Relaxed structures from a DFT study of Co at the Σ9 (221)[1-10] symmetric tilt grain boundary in fcc Cu

They can include metastable forms and reference structures, such as a clean host or a free molecule. Learned potentials proposed many of the starting structures, and made any amorphous part.

A periodic cell (CoCu159, net moment 1.9 μB), relaxed in r2SCAN with the first 24 atoms held:
160
Lattice="5.0567 7.5851 0 -5.0567 7.5851 0 0 0 24.3459" pbc="T T T"
Cu 0 0.867 0.545
Cu -2.528 8.452 0.545
Cu 0 8.452 0.545
Cu 2.528 8.452 0.545
Cu -1.264 2.915 1.049
Cu 1.264 2.915 1.049
Cu -1.264 10.5 1.049
Cu 1.264 10.5 1.049
Cu -2.529 5.087 1.557
Cu 0 5.087 1.557
Cu 2.529 5.087 1.557
Cu 0 12.672 1.557
Cu -3.793 8.88 22.789
Cu -1.264 8.88 22.789
Cu 1.264 8.88 22.789
Cu 3.793 8.88 22.789
Cu -2.529 6.708 23.297
Cu 0 6.707 23.297
Cu 2.529 6.708 23.297
Cu 0 14.293 23.297
Cu -1.264 4.66 23.801
Cu 1.264 4.66 23.801
Cu -1.264 12.245 23.801
Cu 1.264 12.245 23.801
Cu -3.789 7.14 2.217
Cu -1.261 7.14 2.215
Cu 1.268 7.14 2.217
Cu 3.796 7.141 2.217
Cu 0.007 1.673 2.86
Cu -2.521 9.257 2.859
Cu 0.008 9.257 2.859
Cu 2.536 9.258 2.86
Cu -1.257 3.807 3.386
Cu 1.271 3.807 3.385
Cu -1.257 11.392 3.385
Cu 1.272 11.392 3.385
Cu -2.519 5.898 3.987
Cu 0.009 5.898 3.987
Cu 2.538 5.898 3.989
Cu 0.009 13.483 3.989
Cu -3.781 7.988 4.62
Cu -1.252 7.988 4.617
Cu 1.277 7.988 4.62
Cu 3.805 7.988 4.621
Cu 0.014 2.531 5.192
Cu -2.515 10.116 5.189
Cu 0.015 10.116 5.189
Cu 2.543 10.116 5.192
Cu -1.249 4.638 5.772
Cu 1.279 4.638 5.772
Cu -1.249 12.224 5.772
Cu 1.28 12.224 5.772
Cu -2.511 6.724 6.397
Cu 0.019 6.724 6.397
Cu 2.547 6.725 6.399
Cu 0.018 14.31 6.399
Cu -3.772 8.833 6.981
Cu -1.245 8.831 6.975
Cu 1.282 8.834 6.981
Cu 3.812 8.832 6.981
Cu 0.022 10.96 7.55
Cu 0.02 3.375 7.552
Cu -2.508 10.959 7.55
Cu 2.55 10.96 7.552
Cu -1.24 5.464 8.183
Cu 1.288 5.465 8.183
Cu -1.24 13.048 8.183
Cu 1.288 13.051 8.183
Cu -5.033 7.557 8.787
Cu -2.504 7.557 8.784
Cu 0.026 7.557 8.784
Cu 2.555 7.557 8.786
Cu -1.238 2.108 9.313
Cu 1.288 2.107 9.314
Co -1.238 9.692 9.319
Cu 1.293 9.692 9.314
Cu -2.499 4.225 9.958
Cu 0.028 4.226 9.958
Cu 2.557 4.224 9.956
Cu 0.029 11.809 9.955
Cu -3.762 6.28 10.614
Cu -1.234 6.283 10.612
Cu 1.294 6.281 10.614
Cu 3.823 6.28 10.614
Cu 0.033 0.865 11.126
Cu -2.495 8.45 11.126
Cu 0.037 8.451 11.126
Cu 2.565 8.45 11.126
Cu -1.23 2.912 11.629
Cu 1.299 2.911 11.629
Cu -1.23 10.5 11.636
Cu 1.297 10.496 11.629
Cu -2.506 6.703 12.716
Cu 0.023 6.703 12.716
Cu 2.55 6.704 12.716
Cu 0.024 14.289 12.716
Cu -1.241 4.658 13.22
Cu 1.287 4.658 13.223
Cu -1.241 12.247 13.228
Cu 1.288 12.243 13.223
Cu 0.027 2.489 13.732
Cu -2.502 10.077 13.737
Cu 0.027 10.077 13.737
Cu 2.555 10.075 13.732
Cu -3.769 8.02 14.386
Cu -1.242 8.019 14.388
Cu 1.286 8.02 14.386
Cu 3.815 8.019 14.388
Cu -2.508 5.903 15.033
Cu 0.019 5.903 15.033
Cu 2.547 5.904 15.034
Cu 0.021 13.489 15.034
Cu -1.244 3.768 15.559
Cu 1.283 3.769 15.56
Cu -1.244 11.353 15.562
Cu 1.285 11.354 15.56
Cu 0.019 1.675 16.162
Cu -2.51 9.261 16.163
Cu 0.019 9.26 16.163
Cu 2.547 9.261 16.161
Cu -3.777 7.171 16.793
Cu -1.249 7.17 16.794
Cu 1.279 7.17 16.793
Cu 3.808 7.17 16.794
Cu -2.513 5.044 17.365
Cu 0.015 5.043 17.365
Cu 2.543 5.043 17.365
Cu 0.015 12.629 17.365
Cu -1.25 2.935 17.947
Cu 1.278 2.935 17.946
Cu -1.25 10.519 17.948
Cu 1.278 10.52 17.947
Cu 0.011 0.848 18.572
Cu -2.517 8.433 18.573
Cu 0.011 8.433 18.573
Cu 2.54 8.433 18.572
Cu -3.782 6.326 19.155
Cu -1.253 6.325 19.155
Cu 1.275 6.326 19.155
Cu 3.803 6.326 19.155
Cu -2.519 4.198 19.725
Cu 0.01 4.198 19.725
Cu 2.538 4.198 19.725
Cu 0.009 11.783 19.725
Cu -1.258 2.107 20.357
Cu 1.271 2.107 20.357
Cu -1.258 9.692 20.357
Cu 1.271 9.692 20.356
Cu 0.006 0.016 20.961
Cu -2.523 7.601 20.961
Cu 0.006 7.601 20.961
Cu 2.534 7.601 20.961
Cu -1.26 5.466 21.486
Cu 1.269 5.465 21.486
Cu -1.259 13.051 21.486
Cu 1.269 13.051 21.486
Cu 0.002 3.348 22.129
Cu -2.526 10.933 22.129
Cu 0.002 10.933 22.129
Cu 2.531 10.933 22.129

A periodic cell (CoCu159, net moment 1.9 μB), relaxed in r2SCAN with the first 24 atoms held:
160
Lattice="5.0567 7.5851 0 -5.0567 7.5851 0 0 0 24.3459" pbc="T T T"
Cu 0 0.867 0.545
Cu -2.528 8.452 0.545
Cu 0 8.452 0.545
Cu 2.528 8.452 0.545
Cu -1.264 2.915 1.049
Cu 1.264 2.915 1.049
Cu -1.264 10.5 1.049
Cu 1.264 10.5 1.049
Cu -2.529 5.087 1.557
Cu 0 5.087 1.557
Cu 2.529 5.087 1.557
Cu 0 12.672 1.557
Cu -3.793 8.88 22.789
Cu -1.264 8.88 22.789
Cu 1.264 8.88 22.789
Cu 3.793 8.88 22.789
Cu -2.529 6.708 23.297
Cu 0 6.707 23.297
Cu 2.529 6.708 23.297
Cu 0 14.293 23.297
Cu -1.264 4.66 23.801
Cu 1.264 4.66 23.801
Cu -1.264 12.245 23.801
Cu 1.264 12.245 23.801
Cu -3.789 7.14 2.217
Cu -1.261 7.14 2.217
Cu 1.268 7.14 2.218
Cu 3.796 7.14 2.218
Cu 0.008 1.672 2.86
Cu -2.521 9.257 2.86
Cu 0.007 9.257 2.86
Cu 2.536 9.257 2.86
Cu -1.257 3.807 3.386
Cu 1.272 3.808 3.385
Cu -1.256 11.392 3.385
Cu 1.272 11.392 3.386
Cu -2.519 5.898 3.99
Cu 0.009 5.898 3.989
Cu 2.537 5.898 3.989
Cu 0.01 13.483 3.989
Cu -3.78 7.988 4.621
Cu -1.251 7.988 4.621
Cu 1.277 7.989 4.62
Cu 3.806 7.989 4.62
Cu 0.014 2.531 5.192
Cu -2.514 10.117 5.191
Cu 0.014 10.116 5.192
Cu 2.543 10.117 5.192
Cu -1.249 4.638 5.774
Cu 1.279 4.638 5.772
Cu -1.248 12.223 5.772
Cu 1.28 12.223 5.774
Cu -2.509 6.724 6.399
Cu 0.02 6.726 6.401
Cu 2.548 6.724 6.4
Cu 0.018 14.311 6.401
Cu -3.771 8.833 6.98
Cu -1.246 8.832 6.98
Cu 1.284 8.831 6.982
Cu 3.812 8.831 6.982
Cu 0.021 3.375 7.552
Cu -2.507 10.96 7.551
Cu 0.021 10.96 7.552
Cu 2.55 10.957 7.554
Cu -1.241 5.464 8.183
Cu 1.287 5.465 8.184
Cu -1.238 13.05 8.185
Cu 1.29 13.049 8.183
Cu -5.028 7.557 8.787
Cu -2.503 7.556 8.787
Cu 0.022 7.556 8.787
Co 2.554 7.557 8.797
Cu -1.236 2.108 9.316
Cu 1.293 2.108 9.313
Cu -1.24 9.693 9.313
Cu 1.289 9.693 9.316
Cu -2.498 4.225 9.957
Cu 0.03 4.224 9.956
Cu 2.558 4.226 9.956
Cu 0.03 11.809 9.957
Cu -3.761 6.278 10.618
Cu -1.235 6.278 10.618
Cu 1.294 6.277 10.621
Cu 3.823 6.277 10.62
Cu 0.035 0.865 11.122
Cu -2.492 8.45 11.123
Cu 0.037 8.45 11.122
Cu 2.564 8.456 11.136
Cu -1.227 2.916 11.63
Cu 1.3 2.91 11.629
Cu -1.23 10.496 11.629
Cu 1.297 10.501 11.63
Cu -2.506 6.71 12.718
Cu 0.021 6.709 12.719
Cu 2.55 6.707 12.72
Cu 0.024 14.294 12.719
Cu -1.243 4.662 13.221
Cu 1.285 4.661 13.219
Cu -1.241 12.246 13.219
Cu 1.287 12.248 13.221
Cu 0.027 2.491 13.734
Cu -2.502 10.077 13.733
Cu 0.026 10.077 13.733
Cu 2.555 10.076 13.731
Cu -3.771 8.022 14.39
Cu -1.242 8.022 14.39
Cu 1.287 8.022 14.39
Cu 3.815 8.022 14.389
Cu -2.509 5.904 15.033
Cu 0.02 5.904 15.033
Cu 2.548 5.903 15.033
Cu 0.019 13.489 15.033
Cu -1.244 3.77 15.559
Cu 1.283 3.769 15.559
Cu -1.244 11.354 15.559
Cu 1.284 11.355 15.559
Cu 0.018 1.678 16.164
Cu -2.51 9.263 16.163
Cu 0.019 9.263 16.163
Cu 2.547 9.263 16.163
Cu -3.777 7.171 16.794
Cu -1.249 7.171 16.794
Cu 1.28 7.171 16.794
Cu 3.808 7.171 16.794
Cu -2.514 5.044 17.365
Cu 0.015 5.045 17.365
Cu 2.543 5.044 17.364
Cu 0.014 12.63 17.365
Cu -1.25 2.937 17.947
Cu 1.278 2.936 17.947
Cu -1.251 10.521 17.947
Cu 1.278 10.521 17.947
Cu 0.011 0.849 18.573
Cu -2.517 8.434 18.573
Cu 0.011 8.434 18.573
Cu 2.539 8.434 18.572
Cu -3.782 6.326 19.155
Cu -1.254 6.326 19.155
Cu 1.275 6.326 19.155
Cu 3.803 6.326 19.155
Cu -2.519 4.199 19.725
Cu 0.009 4.199 19.725
Cu 2.538 4.199 19.725
Cu 0.009 11.784 19.725
Cu -1.258 2.107 20.356
Cu 1.27 2.107 20.357
Cu -1.258 9.692 20.357
Cu 1.27 9.692 20.357
Cu 0.005 0.016 20.961
Cu -2.523 7.601 20.961
Cu 0.006 7.601 20.961
Cu 2.534 7.602 20.961
Cu -1.26 5.466 21.486
Cu 1.269 5.466 21.486
Cu -1.26 13.051 21.486
Cu 1.269 13.051 21.486
Cu 0.002 3.349 22.129
Cu -2.526 10.934 22.129
Cu 0.002 10.934 22.129
Cu 2.53 10.933 22.129

A periodic cell (CoCu159, net moment 1.9 μB), relaxed in r2SCAN with the first 24 atoms held:
160
Lattice="5.0567 7.5851 0 -5.0567 7.5851 0 0 0 24.3459" pbc="T T T"
Cu 0 0.867 0.545
Cu -2.528 8.452 0.545
Cu 0 8.452 0.545
Cu 2.528 8.452 0.545
Cu -1.264 2.915 1.049
Cu 1.264 2.915 1.049
Cu -1.264 10.5 1.049
Cu 1.264 10.5 1.049
Cu -2.529 5.087 1.557
Cu 0 5.087 1.557
Cu 2.529 5.087 1.557
Cu 0 12.672 1.557
Cu -3.793 8.88 22.789
Cu -1.264 8.88 22.789
Cu 1.264 8.88 22.789
Cu 3.793 8.88 22.789
Cu -2.529 6.708 23.297
Cu 0 6.707 23.297
Cu 2.529 6.708 23.297
Cu 0 14.293 23.297
Cu -1.264 4.66 23.801
Cu 1.264 4.66 23.801
Cu -1.264 12.245 23.801
Cu 1.264 12.245 23.801
Cu -3.789 7.141 2.218
Cu -1.261 7.141 2.218
Cu 1.268 7.14 2.217
Cu 3.796 7.141 2.217
Cu 0.007 1.673 2.86
Cu -2.521 9.258 2.86
Cu 0.007 9.258 2.86
Cu 2.536 9.258 2.86
Cu -1.257 3.807 3.386
Cu 1.272 3.807 3.386
Cu -1.256 11.392 3.386
Cu 1.272 11.392 3.386
Cu -2.519 5.898 3.99
Cu 0.009 5.898 3.989
Cu 2.537 5.898 3.989
Cu 0.009 13.483 3.989
Cu -3.78 7.99 4.62
Cu -1.252 7.99 4.62
Cu 1.277 7.989 4.62
Cu 3.805 7.989 4.62
Cu 0.014 2.532 5.193
Cu -2.514 10.118 5.194
Cu 0.014 10.117 5.193
Cu 2.542 10.117 5.192
Cu -1.249 4.638 5.774
Cu 1.279 4.639 5.774
Cu -1.249 12.224 5.773
Cu 1.279 12.223 5.774
Cu -2.51 6.726 6.398
Cu 0.018 6.726 6.398
Cu 2.547 6.726 6.399
Cu 0.019 14.311 6.398
Cu -3.773 8.834 6.98
Cu -1.245 8.834 6.979
Cu 1.284 8.833 6.98
Cu 3.812 8.834 6.98
Cu 0.023 3.377 7.556
Cu -2.507 10.964 7.562
Cu 0.02 10.962 7.556
Cu 2.55 10.96 7.553
Cu -1.241 5.464 8.184
Cu 1.288 5.466 8.186
Cu 1.29 13.049 8.184
Cu -1.239 13.051 8.185
Cu -5.03 7.558 8.783
Cu -2.503 7.555 8.783
Cu 0.024 7.558 8.783
Cu 2.554 7.556 8.785
Cu -1.238 2.106 9.313
Cu 1.29 2.106 9.314
Cu -1.237 9.691 9.315
Cu 1.292 9.691 9.313
Cu -2.499 4.221 9.957
Cu 0.028 4.223 9.963
Co 2.559 4.224 9.98
Cu 0.031 11.808 9.963
Cu -3.761 6.276 10.615
Cu -1.235 6.276 10.615
Cu 1.292 6.285 10.614
Cu 3.825 6.284 10.614
Cu 0.033 0.86 11.12
Cu -2.493 8.443 11.118
Cu 0.038 8.446 11.121
Cu 2.564 8.452 11.123
Cu -1.231 2.908 11.632
Cu 1.295 2.894 11.638
Cu -1.227 10.479 11.638
Cu 1.299 10.494 11.632
Cu -2.506 6.705 12.717
Cu 0.02 6.705 12.715
Cu 2.55 6.704 12.713
Cu 0.024 14.291 12.715
Cu -1.243 4.658 13.222
Cu 1.285 4.659 13.21
Cu -1.241 12.244 13.21
Cu 1.287 12.243 13.222
Cu 0.023 2.491 13.74
Cu -2.502 10.077 13.74
Cu 0.029 10.076 13.739
Cu 2.555 10.075 13.736
Cu -3.771 8.02 14.388
Cu -1.242 8.02 14.388
Cu 1.287 8.017 14.387
Cu 3.814 8.017 14.387
Cu -2.509 5.903 15.032
Cu 0.02 5.902 15.03
Cu 2.548 5.899 15.028
Cu 0.019 13.487 15.031
Cu -1.245 3.769 15.561
Cu 1.283 3.77 15.557
Cu -1.244 11.355 15.557
Cu 1.284 11.354 15.561
Cu 0.017 1.675 16.163
Cu -2.51 9.261 16.163
Cu 0.019 9.261 16.163
Cu 2.547 9.261 16.162
Cu -3.778 7.17 16.793
Cu -1.249 7.17 16.793
Cu 1.28 7.169 16.792
Cu 3.807 7.169 16.792
Cu -2.514 5.044 17.365
Cu 0.015 5.044 17.365
Cu 2.543 5.043 17.363
Cu 0.014 12.629 17.364
Cu -1.251 2.935 17.947
Cu 1.278 2.935 17.946
Cu -1.25 10.52 17.946
Cu 1.278 10.52 17.947
Cu 0.011 0.848 18.572
Cu -2.518 8.434 18.572
Cu 0.011 8.433 18.572
Cu 2.539 8.433 18.572
Cu -3.782 6.326 19.155
Cu -1.254 6.326 19.155
Cu 1.275 6.325 19.154
Cu 3.803 6.326 19.154
Cu -2.519 4.198 19.725
Cu 0.009 4.198 19.725
Cu 2.538 4.198 19.724
Cu 0.009 11.783 19.725
Cu -1.258 2.107 20.357
Cu 1.27 2.107 20.356
Cu -1.258 9.692 20.356
Cu 1.27 9.692 20.356
Cu 0.006 0.016 20.961
Cu -2.523 7.601 20.961
Cu 0.006 7.601 20.961
Cu 2.534 7.601 20.961
Cu -1.26 5.466 21.486
Cu 1.269 5.466 21.486
Cu -1.26 13.05 21.486
Cu 1.269 13.051 21.486
Cu 0.002 3.348 22.129
Cu -2.526 10.934 22.128
Cu 0.002 10.933 22.129
Cu 2.53 10.933 22.129

A periodic cell (CoCu159, net moment 1.9 μB), relaxed in r2SCAN with the first 24 atoms held:
160
Lattice="5.0567 7.5851 0 -5.0567 7.5851 0 0 0 24.3459" pbc="T T T"
Cu 0 0.867 0.545
Cu -2.528 8.452 0.545
Cu 0 8.452 0.545
Cu 2.528 8.452 0.545
Cu -1.264 2.915 1.049
Cu 1.264 2.915 1.049
Cu -1.264 10.5 1.049
Cu 1.264 10.5 1.049
Cu -2.529 5.087 1.557
Cu 0 5.087 1.557
Cu 2.529 5.087 1.557
Cu 0 12.672 1.557
Cu -3.793 8.88 22.789
Cu -1.264 8.88 22.789
Cu 1.264 8.88 22.789
Cu 3.793 8.88 22.789
Cu -2.529 6.708 23.297
Cu 0 6.707 23.297
Cu 2.529 6.708 23.297
Cu 0 14.293 23.297
Cu -1.264 4.66 23.801
Cu 1.264 4.66 23.801
Cu -1.264 12.245 23.801
Cu 1.264 12.245 23.801
Cu -3.789 7.14 2.217
Cu -1.261 7.14 2.217
Cu 1.268 7.14 2.217
Cu 3.796 7.141 2.216
Cu 0.008 1.672 2.859
Cu -2.521 9.257 2.859
Cu 0.007 9.257 2.859
Cu 2.535 9.257 2.859
Cu -1.257 3.807 3.386
Cu 1.272 3.806 3.385
Cu -1.256 11.391 3.383
Cu 1.272 11.391 3.385
Cu -2.519 5.897 3.989
Cu 0.009 5.897 3.989
Cu 2.537 5.897 3.986
Cu 0.01 13.482 3.987
Cu -3.779 7.988 4.618
Cu -1.251 7.987 4.621
Cu 1.276 7.988 4.618
Cu 3.806 7.988 4.617
Cu 0.014 2.531 5.191
Cu -2.513 10.116 5.189
Cu 0.014 10.116 5.189
Cu 2.543 10.115 5.191
Cu -1.249 4.638 5.774
Cu 1.279 4.637 5.773
Cu -1.248 12.223 5.769
Cu 1.281 12.222 5.773
Cu -2.51 6.723 6.4
Cu 0.019 6.723 6.401
Cu 2.546 6.725 6.392
Cu 0.02 14.31 6.393
Cu -3.771 8.833 6.978
Cu -1.244 8.831 6.979
Cu 1.282 8.832 6.978
Cu 3.812 8.832 6.977
Cu -2.506 10.958 7.549
Cu 0.021 10.958 7.549
Cu 0.022 3.374 7.552
Cu 2.55 10.958 7.552
Cu -1.239 5.463 8.184
Cu 1.292 5.464 8.186
Cu 1.288 13.049 8.185
Cu -1.239 13.052 8.173
Cu -5.026 7.558 8.779
Cu -2.5 7.554 8.787
Cu 0.025 7.553 8.787
Cu 2.551 7.557 8.779
Cu -1.236 2.102 9.312
Cu 1.294 2.105 9.311
Cu -1.236 9.686 9.313
Cu 1.292 9.689 9.311
Cu -2.496 4.221 9.954
Cu 0.033 4.222 9.955
Cu 2.563 4.218 9.952
Cu 0.031 11.801 9.95
Cu -3.763 6.273 10.62
Cu -1.232 6.275 10.617
Cu 1.301 6.276 10.62
Co 3.829 6.292 10.588
Cu 0.04 0.865 11.122
Cu -2.49 8.448 11.124
Cu 0.038 8.449 11.125
Cu 2.566 8.448 11.123
Cu -1.227 2.912 11.628
Cu 1.302 2.913 11.629
Cu -1.227 10.496 11.63
Cu 1.3 10.497 11.629
Cu -2.511 6.707 12.717
Cu 0.022 6.707 12.718
Cu 2.551 6.705 12.726
Cu 0.015 14.291 12.724
Cu -1.245 4.661 13.219
Cu 1.285 4.659 13.224
Cu -1.245 12.242 13.226
Cu 1.283 12.245 13.223
Cu 0.026 2.492 13.733
Cu -2.503 10.074 13.734
Cu 0.026 10.074 13.734
Cu 2.554 10.078 13.733
Cu -3.772 8.02 14.393
Cu -1.243 8.02 14.388
Cu 1.285 8.021 14.394
Cu 3.813 8.023 14.396
Cu -2.511 5.903 15.032
Cu 0.019 5.903 15.033
Cu 2.547 5.902 15.039
Cu 0.018 13.488 15.038
Cu -1.246 3.769 15.559
Cu 1.284 3.769 15.561
Cu -1.246 11.352 15.562
Cu 1.282 11.354 15.56
Cu 0.018 1.678 16.165
Cu -2.51 9.261 16.165
Cu 0.016 9.262 16.165
Cu 2.545 9.263 16.165
Cu -3.778 7.171 16.796
Cu -1.25 7.17 16.794
Cu 1.278 7.17 16.796
Cu 3.807 7.171 16.797
Cu -2.515 5.043 17.365
Cu 0.014 5.043 17.365
Cu 2.543 5.043 17.368
Cu 0.013 12.628 17.368
Cu -1.251 2.936 17.948
Cu 1.278 2.935 17.948
Cu 1.277 10.521 17.948
Cu -1.251 10.52 17.95
Cu 0.01 0.849 18.574
Cu -2.518 8.433 18.574
Cu 0.01 8.433 18.574
Cu 2.539 8.434 18.574
Cu -3.783 6.325 19.156
Cu -1.254 6.325 19.156
Cu 1.274 6.325 19.156
Cu 3.802 6.326 19.157
Cu -2.52 4.198 19.726
Cu 0.009 4.198 19.726
Cu 2.537 4.198 19.727
Cu 0.009 11.783 19.727
Cu -1.258 2.107 20.358
Cu 1.27 2.107 20.357
Cu -1.258 9.692 20.358
Cu 1.27 9.692 20.357
Cu 0.005 0.016 20.962
Cu -2.523 7.601 20.962
Cu 0.005 7.601 20.962
Cu 2.534 7.601 20.962
Cu -1.26 5.465 21.487
Cu 1.269 5.466 21.487
Cu -1.26 13.051 21.487
Cu 1.269 13.051 21.487
Cu 0.002 3.349 22.129
Cu -2.526 10.933 22.13
Cu 0.002 10.933 22.13
Cu 2.53 10.934 22.129

A periodic cell (CoCu159, net moment 1.9 μB), relaxed in r2SCAN with the first 24 atoms held:
160
Lattice="5.0567 7.5851 0 -5.0567 7.5851 0 0 0 24.3459" pbc="T T T"
Cu 0 0.867 0.545
Cu -2.528 8.452 0.545
Cu 0 8.452 0.545
Cu 2.528 8.452 0.545
Cu -1.264 2.915 1.049
Cu 1.264 2.915 1.049
Cu -1.264 10.5 1.049
Cu 1.264 10.5 1.049
Cu -2.529 5.087 1.557
Cu 0 5.087 1.557
Cu 2.529 5.087 1.557
Cu 0 12.672 1.557
Cu -3.793 8.88 22.789
Cu -1.264 8.88 22.789
Cu 1.264 8.88 22.789
Cu 3.793 8.88 22.789
Cu -2.529 6.708 23.297
Cu 0 6.707 23.297
Cu 2.529 6.708 23.297
Cu 0 14.293 23.297
Cu -1.264 4.66 23.801
Cu 1.264 4.66 23.801
Cu -1.264 12.245 23.801
Cu 1.264 12.245 23.801
Cu -3.789 7.142 2.218
Cu -1.261 7.142 2.218
Cu 1.268 7.141 2.217
Cu 3.796 7.142 2.217
Cu 0.007 1.675 2.86
Cu -2.521 9.259 2.861
Cu 0.007 9.259 2.86
Cu 2.536 9.26 2.859
Cu -1.256 3.81 3.386
Cu 1.272 3.809 3.386
Cu -1.257 11.395 3.386
Cu 1.272 11.395 3.386
Cu -2.519 5.902 3.99
Cu 0.009 5.901 3.989
Cu 2.538 5.901 3.989
Cu 0.009 13.486 3.989
Cu -3.78 7.992 4.623
Cu -1.251 7.992 4.623
Cu 1.277 7.992 4.62
Cu 3.805 7.992 4.62
Cu 0.015 2.535 5.193
Cu -2.514 10.12 5.193
Cu 0.014 10.12 5.193
Cu 2.543 10.121 5.191
Cu -1.249 4.645 5.773
Cu 1.28 4.644 5.773
Cu -1.248 12.229 5.773
Cu 1.28 12.23 5.773
Cu -2.51 6.733 6.404
Cu 0.02 6.731 6.4
Cu 2.547 6.73 6.4
Cu 0.018 14.316 6.4
Cu -3.772 8.839 6.985
Cu -1.246 8.838 6.985
Cu 1.285 8.839 6.979
Cu 3.812 8.839 6.979
Cu 0.022 3.382 7.552
Cu -2.506 10.969 7.553
Cu 0.021 10.966 7.552
Cu 2.55 10.969 7.551
Cu -1.239 5.475 8.182
Cu 1.289 5.473 8.184
Cu -1.239 13.058 8.184
Cu 1.29 13.059 8.182
Cu -5.03 7.567 8.787
Cu -2.502 7.567 8.808
Cu 0.025 7.567 8.788
Cu 2.555 7.564 8.785
Cu -1.237 2.115 9.311
Cu 1.296 2.113 9.317
Cu -1.24 9.698 9.319
Cu 1.294 9.7 9.31
Cu -2.496 4.234 9.954
Cu 0.03 4.232 9.951
Cu 2.56 4.229 9.959
Cu 0.033 11.816 9.95
Cu -3.763 6.284 10.615
Cu -1.229 6.286 10.616
Cu 1.298 6.283 10.613
Cu 3.823 6.282 10.613
Cu 0.03 0.869 11.122
Cu 0.049 8.456 11.123
Cu 2.568 8.453 11.122
Co -2.488 8.448 11.179
Cu -1.231 2.918 11.625
Cu 1.29 2.922 11.625
Cu -1.212 10.51 11.627
Cu 1.308 10.504 11.626
Cu -2.506 6.67 12.731
Cu 0.021 6.704 12.714
Cu 2.552 6.707 12.715
Cu 0.026 14.288 12.713
Cu -1.236 4.646 13.233
Cu 1.288 4.66 13.223
Cu -1.242 12.246 13.225
Cu 1.281 12.23 13.234
Cu 0.029 2.479 13.728
Cu -2.5 10.061 13.711
Cu 0.029 10.064 13.729
Cu 2.557 10.065 13.732
Cu -3.767 8.012 14.383
Cu -1.243 8.012 14.383
Cu 1.287 8.012 14.391
Cu 3.817 8.012 14.39
Cu -2.507 5.889 15.043
Cu 0.02 5.898 15.033
Cu 2.549 5.898 15.033
Cu 0.021 13.484 15.034
Cu -1.242 3.757 15.563
Cu 1.287 3.76 15.553
Cu -1.245 11.345 15.553
Cu 1.283 11.343 15.564
Cu 0.021 1.669 16.161
Cu -2.509 9.256 16.157
Cu 0.018 9.254 16.162
Cu 2.548 9.254 16.163
Cu -3.776 7.166 16.793
Cu -1.249 7.166 16.793
Cu 1.28 7.164 16.794
Cu 3.809 7.164 16.794
Cu -2.513 5.036 17.37
Cu 0.016 5.037 17.364
Cu 2.544 5.037 17.363
Cu 0.015 12.623 17.364
Cu -1.25 2.929 17.948
Cu 1.279 2.93 17.944
Cu -1.25 10.515 17.944
Cu 1.279 10.514 17.949
Cu 0.012 0.844 18.573
Cu -2.517 8.43 18.571
Cu 0.012 8.428 18.573
Cu 2.54 8.428 18.573
Cu -3.782 6.322 19.155
Cu -1.253 6.322 19.155
Cu 1.275 6.321 19.155
Cu 3.804 6.321 19.155
Cu -2.518 4.195 19.727
Cu 0.01 4.195 19.724
Cu 2.538 4.195 19.724
Cu 0.01 11.78 19.725
Cu -1.258 2.104 20.357
Cu 1.271 2.104 20.356
Cu -1.258 9.689 20.356
Cu 1.271 9.689 20.358
Cu 0.006 0.014 20.961
Cu -2.522 7.599 20.961
Cu 0.006 7.599 20.962
Cu 2.534 7.598 20.961
Cu -1.259 5.464 21.486
Cu 1.269 5.464 21.486
Cu -1.259 13.049 21.486
Cu 1.269 13.049 21.486
Cu 0.002 3.347 22.128
Cu -2.526 10.932 22.128
Cu 0.002 10.932 22.129
Cu 2.531 10.932 22.13
